Zr2SiSb3 (P-4m2)

Zr2SiSb3 was derived from Ti2SiSb3 (P-4m2; itself a constructed crystal) by replacing Ti by Zr.

Method
r2SCAN: meta-GGA DFT (our DFT code), gave the structure
PBEsol: plane-wave DFT (our DFT code), relaxed for itself

Computing times, on virtual CPUs of a shared AMD EPYC server
Method | k-points | One run
r2SCAN (our DFT code) | 10×10×5 | 63 s on 1 CPU
PBEsol (our DFT code) | 10×10×5 | 42 s on 1 CPU
r2SCAN-L (VASP) | 10×10×5 | not given
MS2 (VASP) | 10×10×5 | not given
HSE06 (our DFT code) | 8×8×4 | 1.8 min on 4 CPUs
HISS+SOC (our DFT code) | 8×8×4 | 6.3 min on 12 CPUs
One run is the wall time to compute the 6-atom cell from scratch, at fixed geometry with those k-points, plus any analysis of its bands, orbitals and charges, which differs between methods.

The plasma energy is the unscreened one, from the bands' slopes on the Fermi surface, which was sampled on a fine grid of its own, and not on the k-mesh. It is not the plasmon's energy, which is shifted by transitions between bands. Among metals that have been measured, Drude fits to optical data mostly come within 10% of such values for simple and noble metals. They are up to about 40% lower for transition metals and their compounds, and lower still for strongly correlated ones. The mean over directions is a root mean square, and can be far from the value in any one direction: here the values in the basal plane and along c differ by a factor of up to 2.4. The resistivity is only the part that phonons cause in a perfect, ordered crystal, by the Boltzmann equation with harmonic phonons and no thermal expansion. In tests, half of 74 compounds measured 1.1 to 2 times r2SCAN's value, or 1.2 to 2.1 times PBEsol's, in part from their defects. A quarter measured more, carbides often several times as much, and a few about a third less than was computed. The mean over directions is the inverse of the mean conductivity, and is near a polycrystal's value.

Structure
data_Zr2SiSb3
_symmetry_space_group_name_H-M 'P-4m2'
_symmetry_Int_Tables_number 115
_cell_length_a 3.912
_cell_length_b 3.912
_cell_length_c 8.701
_cell_angle_alpha 90
_cell_angle_beta 90
_cell_angle_gamma 90
loop_
_atom_site_label
_atom_site_fract_x
_atom_site_fract_y
_atom_site_fract_z
Si1 0 0 0
Zr1 0 0.5 0.2543
Sb1 0.5 0.5 0
Sb2 0.5 0 0.3865

Stability
At 0 K, r2SCAN finds no imaginary vibration in a supercell of 192 atoms.

Properties
Method | Formation energy (eV/atom) | Volume per atom (Å³) | Resistivity from phonons at 300 K (mean over directions), in μΩ cm | Drude plasma energy (mean over directions), in eV
r2SCAN | −0.635 | 22.19 | 28.2 | 3.39
PBEsol | −0.655 | 21.50 | 25.6 | 3.32

It has no band gap in r2SCAN, and the states at the Fermi level are mainly Zr d and Sb p. It has none in HSE06 or HISS+SOC either.